Relaxed surfaces of Pd2AgZn (P4/mmm)

Miller indices refer to the conventional cell with roughly a = 2.9 Å, c = 7.0 Å. A slab's termination, or an adsorbate's site, needn't be the most stable one. Unless it was free, the lattice is the bulk crystal's, which may come from another functional.

A (001) slab (2 Ag, 4 Pd and 2 Zn atoms), relaxed in r2SCAN with the first 3 atoms held:
8
Lattice="2.9555 0 0 0 2.9555 0 0 0 26.2218" pbc="T T F"
Zn 1.478 1.478 10.632
Pd 0 0 12.158
Ag 1.478 1.478 14.064
Ag 1.478 1.478 7.232
Pd 0 0 9.111
Pd 0 0 15.96
Zn 1.478 1.478 17.5
Pd 0 0 18.972

A (102) slab (7 Ag, 14 Pd and 7 Zn atoms), relaxed in r2SCAN:
28
Lattice="2.9555 0 0 0 9.0582 0 0 0 28.0847" pbc="T T F"
Zn 1.478 1.615 7.283
Pd 0 3.691 7.296
Ag 1.478 6.125 7.319
Pd 0 8.562 7.493
Pd 0 1.791 9.425
Ag 1.478 4.211 9.589
Zn 1.478 8.738 9.572
Pd 0 6.611 9.681
Pd 0 8.943 11.678
Ag 1.478 2.291 11.795
Zn 1.478 6.822 11.799
Pd 0 4.704 11.937
Pd 0 7.032 13.92
Ag 1.478 0.38 14.042
Zn 1.478 4.909 14.042
Pd 0 2.785 14.165
Pd 0 5.113 16.148
Zn 1.478 2.996 16.285
Ag 1.478 7.526 16.29
Pd 0 0.874 16.407
Pd 0 3.206 18.404
Zn 1.478 1.08 18.513
Ag 1.478 5.606 18.496
Pd 0 8.026 18.66
Pd 0 1.255 20.592
Ag 1.478 3.692 20.765
Pd 0 6.126 20.789
Zn 1.478 8.202 20.801

A (110) slab (7 Ag, 14 Pd and 7 Zn atoms), relaxed in r2SCAN:
28
Lattice="4.1797 0 0 0 6.8638 0 0 0 26.939" pbc="T T F"
Zn 2.09 3.432 7.137
Ag 2.09 0 7.194
Pd 0 1.948 7.29
Pd 0 4.916 7.29
Ag 0 0 9.283
Pd 2.09 1.904 9.275
Zn 0 3.432 9.334
Pd 2.09 4.96 9.275
Ag 2.09 0 11.377
Pd 0 1.898 11.389
Zn 2.09 3.432 11.368
Pd 0 4.966 11.389
Ag 0 0 13.469
Pd 2.09 1.909 13.469
Zn 0 3.432 13.469
Pd 2.09 4.955 13.469
Pd 0 1.898 15.55
Pd 0 4.966 15.55
Ag 2.09 0 15.562
Zn 2.09 3.432 15.571
Zn 0 3.432 17.605
Ag 0 0 17.656
Pd 2.09 1.904 17.664
Pd 2.09 4.96 17.664
Pd 0 1.948 19.649
Pd 0 4.916 19.649
Ag 2.09 0 19.745
Zn 2.09 3.432 19.802

A (103) slab (14 Ag, 28 Pd and 14 Zn atoms), relaxed in r2SCAN:
56
Lattice="2.9555 0 0 0 22.4254 0 0 0 27.0642" pbc="T T F"
Ag 1.478 21.317 7.305
Pd 0 1.212 7.88
Pd 0 12.43 7.901
Zn 1.478 3.306 8.088
Zn 1.478 14.504 8.078
Pd 0 5.313 8.532
Pd 0 16.52 8.481
Ag 1.478 18.885 8.925
Ag 1.478 7.666 8.991
Pd 0 10 9.541
Pd 0 21.209 9.643
Zn 1.478 0.907 9.941
Zn 1.478 12.094 9.936
Pd 0 3.013 10.217
Pd 0 14.214 10.208
Ag 1.478 16.565 10.824
Ag 1.478 5.356 10.885
Pd 0 7.698 11.406
Pd 0 18.894 11.393
Zn 1.478 9.807 11.644
Zn 1.478 20.993 11.744
Pd 0 0.679 12.038
Pd 0 11.913 12.04
Ag 1.478 3.026 12.625
Ag 1.478 14.249 12.613
Pd 0 16.588 13.225
Pd 0 5.365 13.296
Zn 1.478 7.471 13.532
Zn 1.478 18.684 13.532
Pd 0 9.577 13.769
Pd 0 20.779 13.839
Ag 1.478 11.916 14.439
Ag 1.478 0.693 14.451
Pd 0 3.029 15.025
Pd 0 14.263 15.027
Zn 1.478 16.374 15.32
Zn 1.478 5.135 15.421
Pd 0 7.243 15.658
Pd 0 18.473 15.671
Ag 1.478 9.586 16.179
Ag 1.478 20.802 16.241
Pd 0 11.929 16.848
Pd 0 0.728 16.857
Zn 1.478 2.848 17.128
Zn 1.478 14.035 17.123
Pd 0 16.158 17.422
Pd 0 4.942 17.524
Ag 1.478 7.276 18.074
Ag 1.478 18.483 18.14
Pd 0 9.629 18.533
Pd 0 20.847 18.583
Zn 1.478 0.438 18.987
Zn 1.478 11.636 18.976
Pd 0 2.512 19.163
Pd 0 13.73 19.185
Ag 1.478 16.05 19.759
